Relaxed point defects in LaAlO3 (Pm-3m)

Each is one defect in a periodic cell, named by the atoms that it adds and removes. Nearby atoms may have rearranged, and its site needn't be the most stable one. Unless it was free, the lattice is the bulk crystal's, which may come from another functional.

N in place of one O atom (Al16La16NO47, charge -1), loosely relaxed in r2SCAN:
80
Lattice="7.5744 7.5744 0 7.5744 0 -7.5744 0 7.5744 -7.5744" pbc="T T T"
La 7.574 7.628 -15.09
O 9.342 7.566 -13.262
Al 9.463 9.482 -13.26
O 13.071 11.375 -13.267
Al 13.245 13.261 -13.256
O 5.808 7.564 -13.246
O 9.707 11.384 -13.25
La 7.571 3.809 -11.35
La 3.797 7.581 -11.361
La 7.575 7.628 -11.42
La 11.348 7.585 -11.37
La 7.574 11.314 -11.406
La 11.357 11.375 -11.365
O 13.19 13.25 -11.363
O 9.524 13.281 -11.364
O 9.471 9.463 -11.349
O 5.867 3.795 -9.466
O 9.284 3.798 -9.484
Al 5.689 5.69 -9.469
Al 9.458 5.691 -9.47
O 7.572 5.894 -9.542
O 2.085 7.583 -9.47
O 5.49 7.585 -9.467
O 9.659 7.583 -9.453
O 13.064 7.586 -9.486
Al 5.673 9.477 -9.47
Al 9.475 9.478 -9.47
Al 13.251 9.478 -9.469
O 11.362 9.668 -9.528
O 5.865 11.37 -9.461
O 9.282 11.372 -9.476
Al 9.46 13.267 -9.47
O 7.575 9.289 -9.446
O 11.363 13.077 -9.415
La 3.793 3.795 -7.579
La 11.357 3.793 -7.575
O 5.743 5.701 -7.576
O 9.405 5.689 -7.577
La 3.778 7.59 -7.573
La 7.57 7.57 -7.591
La 11.371 7.588 -7.576
O 2.015 9.48 -7.591
O 5.631 9.472 -7.579
O 9.518 9.488 -7.579
O 13.133 9.464 -7.591
La 7.575 11.388 -7.591
O 5.735 13.268 -7.576
O 9.414 13.251 -7.575
La 7.578 3.745 -7.533
Al 5.687 1.909 -5.685
N 7.574 2.081 -5.731
O 2.079 3.798 -5.676
O 5.442 3.813 -5.689
Al 1.903 5.688 -5.682
Al 5.679 5.69 -5.683
Al 9.471 5.689 -5.683
O 3.792 5.879 -5.739
O 11.354 5.888 -5.739
O 5.884 7.582 -5.674
O 9.266 7.584 -5.691
Al 5.69 9.478 -5.683
Al 9.458 9.479 -5.683
O 7.573 9.68 -5.741
O 7.576 5.484 -5.628
O 3.807 9.29 -5.627
O 11.345 9.289 -5.626
O 7.575 13.098 -5.627
O 5.674 1.904 -3.774
La 3.795 3.802 -3.789
O 1.96 5.691 -3.789
O 5.622 5.688 -3.789
La 7.576 7.574 -3.771
O 5.753 9.485 -3.787
O 9.397 9.471 -3.787
O 3.784 2.096 -1.953
Al 1.899 1.903 -1.894
Al 5.69 5.693 -1.897
O 7.574 5.889 -1.939
O 3.789 5.504 -1.839
O 7.576 9.292 -1.809

N in place of one O atom (Al16La16NO47, charge +1, atomic moments summing to 1.5 μB), relaxed in r2SCAN:
80
Lattice="7.5744 7.5744 0 7.5744 0 -7.5744 0 7.5744 -7.5744" pbc="T T T"
Al 13.266 13.25 -13.257
O 7.58 5.726 -13.173
Al 9.538 9.445 -13.25
O 11.374 9.52 -13.169
O 9.525 7.566 -13.085
O 13.301 11.361 -13.099
O 5.597 5.843 -11.367
O 5.788 9.306 -11.373
O 9.369 9.624 -11.368
La 11.376 11.36 -11.354
O 9.551 13.094 -11.365
La 7.586 7.517 -11.313
O 9.431 7.571 -9.617
O 11.36 9.428 -9.559
O 13.215 11.367 -9.627
O 7.575 5.629 -9.549
Al 5.672 5.683 -9.473
Al 9.478 5.678 -9.465
Al 5.688 9.467 -9.466
Al 9.464 9.468 -9.466
Al 13.257 9.47 -9.47
Al 9.479 13.253 -9.474
O 7.573 1.936 -9.381
O 3.788 5.725 -9.391
O 11.361 5.722 -9.382
O 7.576 9.512 -9.378
O 9.517 3.783 -9.304
O 5.731 7.572 -9.318
O 13.29 7.575 -9.306
O 9.507 11.363 -9.319
O 5.6 2.068 -7.573
La 7.565 3.839 -7.636
O 5.755 5.532 -7.578
O 1.821 5.831 -7.578
O 9.381 5.831 -7.574
La 3.807 7.557 -7.579
La 7.571 7.59 -7.564
La 11.351 7.568 -7.587
O 1.962 9.292 -7.568
O 9.557 9.314 -7.573
O 5.595 9.623 -7.574
La 7.578 11.341 -7.566
La 11.343 11.377 -7.577
O 5.766 13.099 -7.575
O 13.247 7.59 -5.851
O 9.393 3.768 -5.845
O 3.788 5.633 -5.762
O 11.361 5.638 -5.771
O 5.634 7.576 -5.836
O 7.575 9.424 -5.766
O 9.427 11.36 -5.835
Al 5.613 1.916 -5.685
N 7.575 1.862 -5.743
Al 1.896 5.678 -5.678
Al 5.68 5.683 -5.678
Al 9.457 5.685 -5.682
Al 5.682 9.468 -5.681
Al 9.468 9.467 -5.681
O 3.776 1.931 -5.591
O 7.57 5.725 -5.598
O 5.717 3.793 -5.512
O 9.511 7.574 -5.525
O 1.81 2.048 -3.787
La 3.778 3.791 -3.783
O 1.973 5.522 -3.78
O 5.603 5.838 -3.781
La 3.801 7.569 -3.779
La 7.574 7.582 -3.805
La 11.349 7.574 -3.78
O 5.766 9.313 -3.787
La 7.574 11.349 -3.802
La 7.566 3.837 -3.742
O 9.424 7.571 -2.054
O 3.791 1.844 -1.981
O 5.636 3.788 -2.049
O 7.575 5.652 -1.963
Al 1.89 1.89 -1.896
Al 5.67 5.68 -1.892
La 7.579 7.514 -0.065
La 3.799 3.791 -0.008

N in place of one O atom (Al16La16NO47, atomic moments summing to 0.7 μB), relaxed in r2SCAN:
80
Lattice="7.5744 7.5744 0 7.5744 0 -7.5744 0 7.5744 -7.5744" pbc="T T T"
O 9.29 7.588 -13.268
Al 9.507 9.472 -13.258
O 13.083 11.373 -13.264
Al 13.267 13.265 -13.257
O 5.877 7.599 -13.25
O 9.644 11.366 -13.247
La 11.366 7.58 -11.357
La 11.37 11.374 -11.362
O 9.545 13.268 -11.365
O 13.193 13.268 -11.366
La 7.585 7.595 -11.347
O 5.717 9.488 -11.348
O 9.447 9.461 -11.346
La 7.578 11.348 -11.349
O 11.367 9.658 -9.551
O 5.865 3.799 -9.471
O 9.294 3.8 -9.487
Al 5.685 5.692 -9.47
Al 9.474 5.691 -9.469
O 7.578 5.866 -9.533
O 2.073 7.581 -9.468
O 5.509 7.584 -9.471
O 13.086 7.585 -9.486
Al 5.678 9.478 -9.468
Al 9.482 9.477 -9.468
Al 13.253 9.478 -9.471
O 5.862 11.372 -9.451
O 9.295 11.373 -9.473
Al 9.472 13.264 -9.472
O 9.65 7.58 -9.449
O 7.581 9.304 -9.414
O 11.368 13.089 -9.405
La 3.785 3.794 -7.58
La 7.58 3.794 -7.606
O 5.754 5.692 -7.577
O 9.401 5.673 -7.575
La 3.796 7.586 -7.58
La 7.576 7.58 -7.573
La 11.366 7.588 -7.582
O 2.039 9.486 -7.592
O 5.61 9.467 -7.577
O 9.548 9.487 -7.577
O 13.121 9.473 -7.593
La 7.582 11.377 -7.576
O 5.759 13.283 -7.575
O 9.402 13.261 -7.577
N 7.579 2.053 -5.759
O 3.788 5.878 -5.75
O 7.578 9.657 -5.761
Al 5.647 1.916 -5.685
O 2.077 3.796 -5.671
O 5.489 3.802 -5.692
Al 1.897 5.69 -5.682
Al 5.687 5.688 -5.682
Al 9.465 5.688 -5.682
O 11.369 5.87 -5.749
O 5.871 7.581 -5.675
O 9.286 7.582 -5.694
Al 5.691 9.476 -5.682
Al 9.467 9.476 -5.683
O 7.577 5.501 -5.612
O 3.809 9.295 -5.604
O 11.35 9.293 -5.604
O 7.582 13.088 -5.615
La 3.79 0.007 -3.782
La 0.004 3.794 -3.796
La 3.792 3.8 -3.787
O 1.968 5.708 -3.788
O 5.612 5.675 -3.788
La 7.581 7.584 -3.792
O 5.775 9.485 -3.788
O 9.384 9.467 -3.788
O 3.79 2.082 -1.977
O 7.578 5.866 -1.968
Al 1.906 1.903 -1.897
Al 5.687 5.691 -1.896
O 3.794 5.514 -1.827
O 7.581 9.31 -1.793
La 3.794 3.791 -0.006
La 7.581 7.582 -0.016

Fe in place of one Al atom (Al15FeLa16O48, charge -1, atomic moments summing to 3.9 μB), loosely relaxed in r2SCAN:
80
Lattice="7.5744 7.5744 0 7.5744 0 -7.5744 0 7.5744 -7.5744" pbc="T T T"
La 7.63 7.607 -15.112
Fe 9.467 9.465 -13.256
Al 13.255 13.253 -13.256
O 13.114 11.363 -13.101
O 9.314 7.44 -13.017
O 5.655 5.834 -11.362
La 3.804 7.56 -11.359
La 7.581 7.574 -11.354
La 11.336 7.584 -11.387
O 5.757 9.31 -11.355
La 11.302 11.322 -11.404
La 15.12 11.364 -11.354
O 9.497 13.061 -11.356
O 9.356 9.697 -11.24
O 9.547 7.566 -9.666
O 13.329 11.358 -9.628
Al 5.68 5.671 -9.472
Al 9.467 5.679 -9.468
O 7.572 5.764 -9.51
Al 5.68 9.466 -9.469
O 11.363 9.549 -9.534
Al 13.255 9.465 -9.469
Al 9.467 13.253 -9.468
O 7.562 9.372 -9.357
Al 9.462 9.471 -9.431
O 11.363 13.163 -9.443
O 9.388 3.791 -9.272
O 5.584 7.568 -9.314
O 13.18 7.573 -9.312
O 9.385 11.374 -9.232
O 2.003 9.234 -7.697
O 5.589 2.05 -7.582
La 3.802 3.801 -7.596
La 11.351 3.783 -7.579
O 5.724 5.515 -7.578
O 1.864 5.875 -7.58
O 9.427 5.921 -7.589
La 3.794 7.572 -7.571
La 7.571 7.569 -7.584
La 11.391 7.567 -7.584
O 9.543 9.268 -7.567
O 5.605 9.624 -7.583
La 7.56 11.374 -7.576
O 5.705 13.097 -7.575
La 7.601 3.776 -7.55
O 9.621 3.916 -5.92
O 9.606 11.348 -5.874
O 7.478 2.062 -5.752
O 5.836 7.561 -5.841
O 13.397 7.569 -5.836
O 7.575 9.602 -5.759
Al 5.653 1.896 -5.681
Al 1.889 5.637 -5.676
Al 5.68 5.679 -5.681
Al 9.472 5.718 -5.687
O 3.792 5.805 -5.722
O 11.372 5.862 -5.707
Al 5.706 9.461 -5.683
Al 9.467 9.465 -5.682
O 7.563 13.071 -5.653
O 7.568 5.555 -5.64
O 3.881 9.294 -5.612
O 11.359 9.327 -5.605
O 5.524 3.796 -5.521
O 9.329 7.581 -5.488
O 1.818 2.087 -3.797
La 3.787 3.787 -3.781
La 7.569 3.784 -3.793
O 1.934 5.439 -3.774
O 5.636 5.843 -3.785
La 7.559 7.558 -3.766
O 5.773 9.31 -3.782
O 9.551 7.558 -2.13
O 3.798 1.986 -2.004
O 5.775 3.789 -2.049
Al 1.899 1.887 -1.932
O 3.788 5.593 -1.855
Al 5.681 5.686 -1.891
O 7.572 5.768 -1.922
O 7.572 9.383 -1.829

Fe in place of one Al atom (Al15FeLa16O48, charge +1, atomic moments summing to 1.9 μB), loosely relaxed in r2SCAN:
80
Lattice="7.5744 7.5744 0 7.5744 0 -7.5744 0 7.5744 -7.5744" pbc="T T T"
O 9.612 11.335 -13.42
Fe 9.466 9.464 -13.259
Al 13.254 13.253 -13.254
O 9.324 7.592 -13.091
O 13.134 11.354 -13.125
La 7.572 3.792 -11.361
O 5.647 5.805 -11.361
La 3.794 7.573 -11.367
O 5.732 9.338 -11.369
O 9.418 9.636 -11.369
O 9.5 13.103 -11.366
La 7.551 7.557 -11.337
La 11.368 7.569 -11.344
La 11.364 11.366 -11.349
O 9.573 7.574 -9.609
O 13.364 11.358 -9.593
Al 5.681 5.679 -9.467
Al 9.468 5.678 -9.468
O 7.575 5.782 -9.49
Al 5.679 9.466 -9.471
Al 13.252 9.466 -9.47
O 11.355 9.579 -9.501
Al 9.467 13.252 -9.468
O 7.576 9.357 -9.431
Al 9.467 9.463 -9.443
O 11.362 13.147 -9.435
O 9.362 3.782 -9.327
O 5.572 7.574 -9.339
O 13.151 7.574 -9.34
O 9.358 11.357 -9.324
O 5.655 2.024 -7.569
La 7.57 3.79 -7.587
O 5.712 5.547 -7.572
O 1.863 5.829 -7.57
O 9.437 5.812 -7.569
La 3.795 7.555 -7.584
La 7.57 7.574 -7.584
La 11.364 7.564 -7.576
O 1.942 9.296 -7.574
O 9.504 9.319 -7.572
O 5.629 9.595 -7.57
La 7.571 11.363 -7.574
La 11.367 11.364 -7.584
O 5.713 13.127 -7.574
La 7.574 15.138 -7.577
O 5.784 7.58 -5.814
O 13.375 7.577 -5.814
O 9.588 11.354 -5.823
Al 5.649 1.886 -5.681
O 7.605 2.004 -5.727
Al 1.894 5.648 -5.686
O 7.58 5.554 -5.657
Al 5.679 5.679 -5.68
Al 9.466 5.704 -5.676
O 3.779 5.805 -5.707
O 11.355 5.791 -5.713
Al 5.709 9.471 -5.683
Al 9.465 9.463 -5.684
O 7.574 9.583 -5.722
O 7.578 13.139 -5.652
O 5.577 3.777 -5.551
O 3.753 9.352 -5.636
O 11.358 9.35 -5.648
O 9.349 7.573 -5.545
O 1.858 2.04 -3.796
La 3.791 3.785 -3.783
La 7.566 3.803 -3.775
O 1.925 5.546 -3.793
O 5.652 5.815 -3.79
La 7.574 7.573 -3.781
O 5.706 9.334 -3.796
O 5.787 3.784 -2.02
O 9.577 7.574 -2.036
Al 1.889 1.893 -1.926
O 3.78 2 -1.931
O 3.787 5.573 -1.87
Al 5.68 5.679 -1.895
O 7.573 5.79 -1.925
O 7.575 9.352 -1.857
La 3.808 3.799 -0.023

Fe in place of one Al atom (Al15FeLa16O48, charge +3), loosely relaxed in r2SCAN:
80
Lattice="7.5744 7.5744 0 7.5744 0 -7.5744 0 7.5744 -7.5744" pbc="T T T"
O 9.471 9.464 -15.096
O 13.257 13.252 -15.141
O 7.587 5.699 -13.255
O 11.33 9.491 -13.256
O 9.476 11.334 -13.258
Al 13.26 13.261 -13.251
O 9.47 7.615 -13.238
O 7.616 9.453 -13.243
Fe 9.474 9.475 -13.249
O 13.258 11.36 -13.238
O 11.36 13.248 -13.243
O 5.693 5.698 -11.359
O 5.685 9.467 -11.362
O 9.481 9.49 -11.402
O 9.466 13.249 -11.362
La 7.567 7.56 -11.34
La 11.387 11.389 -11.34
O 5.682 3.792 -9.473
O 3.792 5.695 -9.468
Al 5.686 5.686 -9.462
O 7.581 5.68 -9.459
Al 9.473 5.687 -9.462
O 11.367 5.691 -9.467
O 5.692 7.581 -9.454
O 9.467 7.59 -9.487
Al 5.686 9.473 -9.463
O 7.59 9.478 -9.481
O 11.358 9.472 -9.467
Al 13.261 9.474 -9.463
O 9.484 11.358 -9.463
O 7.582 13.255 -9.454
Al 9.474 13.261 -9.462
O 7.59 1.904 -9.45
O 9.481 3.784 -9.438
O 13.269 7.581 -9.447
O 3.783 9.471 -9.442
Al 9.474 9.474 -9.42
O 5.696 1.913 -7.562
La 3.786 3.79 -7.56
La 7.547 3.825 -7.591
O 1.909 5.7 -7.562
O 5.677 5.677 -7.569
O 9.477 5.694 -7.562
La 3.814 7.555 -7.59
La 7.587 7.583 -7.561
La 11.359 7.583 -7.557
O 5.69 9.479 -7.562
O 9.467 9.465 -7.563
La 7.588 11.367 -7.558
O 5.689 0.012 -5.688
O 3.783 1.908 -5.682
Al 5.641 1.9 -5.674
O 5.705 3.786 -5.665
Al 1.899 5.643 -5.675
O 3.785 5.693 -5.669
Al 5.686 5.687 -5.676
O 7.588 5.685 -5.682
Al 9.474 5.73 -5.675
O 5.67 7.588 -5.688
O 9.477 7.588 -5.664
Al 5.731 9.475 -5.675
O 7.588 9.47 -5.671
Al 9.473 9.473 -5.676
O 9.471 11.359 -5.687
La 3.786 0.009 -3.792
O 1.904 1.912 -3.789
La 0.012 3.791 -3.792
La 3.79 3.789 -3.793
La 7.556 3.821 -3.761
O 1.896 5.679 -3.788
O 5.694 5.698 -3.782
La 3.829 7.551 -3.753
La 7.588 7.585 -3.789
O 5.68 9.46 -3.788
O 1.89 0.016 -1.883
Al 1.9 1.9 -1.932
O 5.68 3.792 -1.895
Al 5.687 5.687 -1.891
La 3.808 3.815 -0.009
La 7.566 7.558 -0.008

Fe in place of one Al atom (Al15FeLa16O48, charge -3, atomic moments summing to 1.2 μB), loosely relaxed in r2SCAN:
80
Lattice="7.5744 7.5744 0 7.5744 0 -7.5744 0 7.5744 -7.5744" pbc="T T T"
La 7.612 7.608 -15.107
La 11.319 11.319 -15.113
Fe 9.468 9.465 -13.256
Al 13.255 13.254 -13.256
La 7.565 3.796 -11.35
La 3.799 7.558 -11.351
La 7.613 7.611 -11.403
La 11.321 7.609 -11.402
La 7.615 11.322 -11.402
La 11.318 11.323 -11.398
O 13.254 13.255 -11.363
O 9.466 9.468 -11.289
O 3.786 5.679 -9.466
Al 5.68 5.679 -9.468
O 7.575 5.681 -9.472
Al 9.468 5.679 -9.468
O 5.679 7.573 -9.467
O 9.468 7.569 -9.456
O 13.253 7.573 -9.466
Al 5.68 9.466 -9.468
O 7.57 9.463 -9.451
O 11.365 9.466 -9.458
Al 13.255 9.466 -9.468
O 5.684 11.359 -9.471
O 9.464 11.363 -9.452
O 13.258 11.359 -9.472
Al 9.467 13.253 -9.469
Al 9.468 9.467 -9.439
La 3.795 3.796 -7.59
O 5.681 5.674 -7.575
O 9.467 5.697 -7.578
La 7.558 7.555 -7.584
La 11.374 7.563 -7.587
O 5.696 9.471 -7.579
O 9.467 9.461 -7.57
O 13.239 9.47 -7.578
La 7.564 11.375 -7.587
O 5.681 13.249 -7.575
O 9.468 13.243 -7.579
La 7.615 3.747 -7.535
La 3.75 7.613 -7.536
Al 5.65 1.892 -5.681
O 7.5 1.894 -5.684
O 5.661 3.789 -5.679
O 9.472 3.858 -5.684
Al 1.894 5.647 -5.681
O 3.791 5.665 -5.685
Al 5.681 5.679 -5.682
O 7.57 5.688 -5.679
Al 9.466 5.709 -5.681
O 11.365 5.694 -5.684
O 1.891 7.498 -5.68
O 5.697 7.569 -5.683
O 9.466 7.578 -5.679
O 13.243 7.569 -5.683
O 3.86 9.465 -5.678
Al 5.711 9.465 -5.681
O 7.579 9.469 -5.685
Al 9.468 9.466 -5.682
O 11.356 9.464 -5.678
O 5.69 11.363 -5.679
O 9.472 11.354 -5.685
O 7.57 13.236 -5.679
O 5.667 1.89 -3.783
La 3.796 3.799 -3.773
O 1.895 5.662 -3.784
O 5.679 5.68 -3.788
O 9.469 5.693 -3.784
La 7.562 7.559 -3.779
O 5.697 9.466 -3.784
O 9.466 9.467 -3.793
Al 1.893 1.892 -1.925
O 3.79 1.893 -1.912
O 1.89 3.789 -1.905
O 3.786 5.678 -1.891
Al 5.68 5.679 -1.895
O 7.575 5.681 -1.896
O 9.469 7.569 -1.911
O 7.57 9.463 -1.906
O 1.894 1.886 -0.075

Fe in place of one Al atom (Al15FeLa16O48, charge -2, atomic moments summing to 3.1 μB), loosely relaxed in r2SCAN:
80
Lattice="7.5744 7.5744 0 7.5744 0 -7.5744 0 7.5744 -7.5744" pbc="T T T"
La 7.591 7.572 -15.122
La 11.36 11.354 -15.101
Fe 9.474 9.475 -13.249
O 13.268 11.379 -13.181
Al 13.261 13.261 -13.249
O 11.384 13.314 -13.053
O 7.445 9.46 -12.983
La 7.587 7.595 -11.397
La 11.293 7.646 -11.411
O 13.033 9.422 -11.351
La 7.637 11.336 -11.388
La 11.359 11.378 -11.376
La 7.563 3.809 -11.346
O 9.281 5.579 -11.347
O 5.881 5.746 -11.348
La 3.8 7.569 -11.339
O 9.734 9.591 -11.214
O 7.573 9.477 -9.689
O 11.372 13.245 -9.657
Al 9.474 5.687 -9.462
O 9.463 7.579 -9.54
Al 5.687 9.474 -9.463
Al 13.261 9.473 -9.463
O 13.256 11.367 -9.525
Al 9.474 13.261 -9.462
O 9.484 3.796 -9.386
Al 5.693 5.684 -9.45
O 5.685 7.58 -9.398
O 13.267 7.581 -9.398
Al 9.476 9.478 -9.413
O 7.581 5.668 -9.259
O 9.46 11.378 -9.35
O 7.576 13.278 -9.266
O 3.8 9.473 -9.235
O 11.381 9.47 -9.185
O 9.214 1.784 -7.71
O 5.915 1.952 -7.574
La 3.813 3.816 -7.576
O 5.487 5.646 -7.564
O 13.067 5.628 -7.576
O 2.084 5.731 -7.582
O 9.666 5.797 -7.577
La 7.564 7.552 -7.591
La 11.385 7.566 -7.578
O 9.238 9.39 -7.559
O 5.957 9.531 -7.581
La 7.575 11.377 -7.586
La 7.657 3.728 -7.513
La 3.735 7.613 -7.536
O 7.578 5.698 -5.866
O 3.929 9.489 -5.94
O 11.36 9.465 -5.91
O 7.563 13.21 -5.871
O 9.486 11.349 -5.761
Al 5.643 1.896 -5.673
O 9.525 3.937 -5.734
Al 1.89 5.629 -5.679
Al 5.687 5.686 -5.675
Al 9.483 5.746 -5.672
O 5.711 7.576 -5.729
O 13.254 7.569 -5.744
Al 5.732 9.477 -5.677
Al 9.474 9.474 -5.675
O 5.662 3.797 -5.622
O 1.85 7.439 -5.616
O 9.461 7.6 -5.587
O 3.795 5.677 -5.485
O 7.589 9.484 -5.44
O 5.417 1.843 -3.769
O 2.137 1.984 -3.79
La 3.811 3.824 -3.759
O 9.288 5.642 -3.769
O 5.886 5.727 -3.785
La 7.557 7.558 -3.773
O 7.568 9.478 -2.165
O 3.792 5.707 -2.091
O 5.687 3.794 -1.951
O 9.488 7.569 -2.002
Al 1.897 1.895 -1.936
Al 5.68 5.689 -1.9

Fe in place of one Al atom (Al15FeLa16O48, atomic moments summing to 4.8 μB), loosely relaxed in r2SCAN:
80
Lattice="7.5744 7.5744 0 7.5744 0 -7.5744 0 7.5744 -7.5744" pbc="T T T"
La 15.14 15.141 -15.142
Fe 9.473 9.474 -13.25
Al 13.262 13.262 -13.249
O 9.502 7.513 -13.076
O 13.295 11.371 -13.125
O 11.372 13.244 -13.103
O 7.513 9.445 -13.048
La 7.574 3.796 -11.355
O 5.825 5.805 -11.353
La 3.793 7.576 -11.352
O 13.092 9.356 -11.355
La 7.577 11.368 -11.352
La 11.382 11.382 -11.358
O 9.33 13.118 -11.354
La 7.572 7.568 -11.349
O 9.668 9.637 -11.288
O 9.456 7.58 -9.614
O 7.58 9.492 -9.639
O 13.238 11.37 -9.584
O 11.369 13.275 -9.606
Al 5.687 5.688 -9.46
Al 9.474 5.687 -9.462
Al 5.687 9.475 -9.462
Al 13.262 9.475 -9.462
Al 9.474 13.262 -9.462
Al 9.476 9.477 -9.438
O 9.493 3.795 -9.31
O 7.579 5.669 -9.315
O 5.702 7.58 -9.34
O 13.283 7.58 -9.341
O 3.794 9.458 -9.286
O 11.374 9.454 -9.274
O 9.492 11.374 -9.295
O 7.58 13.247 -9.318
O 5.858 2.018 -7.569
La 3.8 3.799 -7.566
La 7.575 3.801 -7.573
La 11.375 3.804 -7.575
O 5.544 5.569 -7.569
O 13.122 5.569 -7.571
O 2.043 5.83 -7.569
O 9.616 5.85 -7.575
La 3.796 7.581 -7.57
La 7.566 7.575 -7.575
La 11.372 7.58 -7.572
O 9.307 9.33 -7.565
O 5.876 9.595 -7.575
La 7.58 11.373 -7.574
O 3.859 9.502 -5.874
O 9.446 3.86 -5.848
O 7.578 5.723 -5.823
O 5.668 7.578 -5.8
O 13.228 7.578 -5.8
O 11.36 9.498 -5.845
O 9.448 11.361 -5.822
O 7.578 13.278 -5.823
Al 5.66 1.9 -5.672
Al 1.901 5.66 -5.671
Al 5.688 5.687 -5.674
Al 9.474 5.713 -5.677
Al 5.712 9.474 -5.678
Al 9.473 9.473 -5.676
O 5.706 3.796 -5.55
O 3.798 5.652 -5.528
O 9.498 7.586 -5.528
O 7.586 9.451 -5.504
O 5.497 1.781 -3.773
O 2.064 2.044 -3.788
La 3.805 3.799 -3.776
O 1.757 5.524 -3.773
O 5.83 5.804 -3.779
La 3.799 7.572 -3.778
La 7.573 7.571 -3.782
O 9.457 7.576 -2.054
O 7.575 9.494 -2.079
O 5.67 3.796 -2.011
O 3.794 5.706 -2.034
Al 1.898 1.898 -1.913
Al 5.687 5.687 -1.889
O 1.706 1.737 -0.063

Fe in place of one Al atom (Al15FeLa16O48, charge +2, atomic moments summing to 2.9 μB), loosely relaxed in r2SCAN:
80
Lattice="7.5744 7.5744 0 7.5744 0 -7.5744 0 7.5744 -7.5744" pbc="T T T"
O 9.616 11.313 -13.421
Fe 9.467 9.465 -13.256
Al 13.255 13.254 -13.256
O 9.319 7.617 -13.092
O 13.133 11.349 -13.134
O 5.653 5.802 -11.364
O 5.718 9.345 -11.372
O 9.434 9.636 -11.407
O 9.494 13.109 -11.373
La 7.533 7.548 -11.316
La 11.388 11.385 -11.337
O 9.571 7.582 -9.615
O 13.365 11.357 -9.593
Al 5.679 5.677 -9.469
Al 9.468 5.68 -9.469
O 7.574 5.781 -9.481
O 7.583 9.361 -9.451
Al 5.681 9.466 -9.468
Al 13.254 9.466 -9.468
O 11.35 9.579 -9.504
Al 9.468 13.253 -9.469
O 5.58 7.573 -9.352
Al 9.468 9.46 -9.415
O 11.36 13.145 -9.442
O 9.366 3.776 -9.324
O 13.145 7.575 -9.344
O 9.358 11.35 -9.343
O 5.661 2.021 -7.564
La 7.549 3.814 -7.612
O 5.696 5.556 -7.573
O 1.865 5.824 -7.565
O 9.449 5.807 -7.566
La 3.819 7.532 -7.602
La 7.577 7.573 -7.573
La 11.36 7.569 -7.573
O 9.497 9.319 -7.565
O 5.642 9.588 -7.566
La 7.578 11.355 -7.576
La 11.364 11.353 -7.581
O 5.707 13.131 -7.573
O 1.926 9.295 -7.531
O 5.802 0.008 -5.803
O 5.791 7.581 -5.807
O 9.594 11.35 -5.826
Al 5.625 1.888 -5.68
O 7.619 2.036 -5.718
O 7.585 5.547 -5.668
Al 1.898 5.625 -5.687
Al 5.68 5.678 -5.681
Al 9.463 5.731 -5.676
O 3.775 5.812 -5.698
O 11.352 5.788 -5.707
O 11.351 9.337 -5.65
Al 5.735 9.47 -5.683
Al 9.467 9.466 -5.682
O 7.583 9.593 -5.71
O 7.583 13.144 -5.659
O 5.57 3.776 -5.556
O 3.742 9.321 -5.644
O 9.341 7.581 -5.537
O 1.863 2.039 -3.798
La 0.002 3.792 -3.79
La 3.782 3.783 -3.791
La 7.543 3.828 -3.76
O 1.913 5.55 -3.797
O 5.666 5.802 -3.789
La 3.814 7.54 -3.753
La 7.57 7.576 -3.777
La 11.358 7.572 -3.787
O 5.7 9.338 -3.798
O 5.779 3.785 -2.01
O 9.578 7.582 -2.019
Al 1.892 1.898 -1.948
O 3.777 1.997 -1.915
O 3.787 5.575 -1.88
Al 5.681 5.681 -1.894
O 7.575 5.787 -1.919
O 7.585 9.354 -1.86
La 3.828 3.806 -0.044
La 7.544 7.548 -0.027

One interstitial Cu atom (Al16CuLa16O48, charge +1), loosely relaxed in r2SCAN:
81
Lattice="7.5744 7.5744 0 7.5744 0 -7.5744 0 7.5744 -7.5744" pbc="T T T"
Cu 7.585 7.582 -13.267
Al 9.49 9.499 -13.268
Al 13.255 13.244 -13.269
O 11.383 13.308 -13.165
O 9.518 7.584 -13.118
O 13.191 11.374 -13.128
O 5.805 5.839 -11.351
O 5.626 9.33 -11.351
O 9.557 9.601 -11.353
La 11.366 11.373 -11.384
O 9.406 13.111 -11.39
La 7.579 7.577 -10.874
O 13.304 11.379 -9.623
O 11.378 13.255 -9.58
O 9.544 7.591 -9.528
O 7.595 9.49 -9.48
Al 13.236 9.515 -9.519
Al 9.512 13.239 -9.516
Al 5.666 5.665 -9.446
Al 9.51 5.655 -9.443
O 13.203 7.579 -9.434
O 3.794 9.49 -9.381
Al 5.661 9.506 -9.446
Al 9.516 9.517 -9.446
O 11.378 9.524 -9.381
O 9.443 3.791 -9.34
O 7.593 5.724 -9.312
O 5.687 7.589 -9.29
O 9.47 11.38 -9.339
O 5.798 2.022 -7.615
La 3.803 3.795 -7.574
La 7.59 3.777 -7.57
O 5.581 5.544 -7.576
O 1.971 5.84 -7.611
O 9.597 5.812 -7.57
La 3.774 7.583 -7.568
La 11.382 7.586 -7.582
O 9.408 9.361 -7.566
O 5.769 9.632 -7.572
La 3.807 11.372 -7.577
La 7.594 11.376 -7.583
O 5.616 13.143 -7.61
La 7.604 7.592 -7.466
O 9.554 3.794 -5.834
O 7.588 5.641 -5.786
O 5.736 7.584 -5.826
O 13.226 7.585 -5.842
O 3.789 9.434 -5.797
O 11.384 9.436 -5.784
O 9.551 11.373 -5.823
O 7.587 13.095 -5.784
Al 5.682 1.924 -5.694
Al 1.915 5.67 -5.693
Al 5.674 5.676 -5.699
Al 9.502 5.675 -5.693
Al 5.672 9.495 -5.695
Al 9.5 9.493 -5.689
O 7.584 2.073 -5.602
O 5.62 3.795 -5.564
O 3.789 5.734 -5.603
O 9.436 7.585 -5.56
O 7.586 9.528 -5.598
La 7.569 7.576 -3.92
La 3.823 0.014 -3.82
O 2.018 2.051 -3.811
La 0.008 3.818 -3.816
La 3.796 3.802 -3.813
La 7.58 3.794 -3.803
O 1.8 5.573 -3.773
O 5.764 5.807 -3.822
La 3.79 7.584 -3.806
O 5.576 9.358 -3.818
O 9.487 7.581 -2.098
O 7.579 9.445 -2.077
O 5.704 3.79 -2.049
O 3.794 5.645 -2.006
Al 1.932 1.93 -1.942
Al 5.656 5.653 -1.942
O 7.578 5.681 -1.908
La 7.593 7.594 -0.511
O 1.792 1.755 -0.037
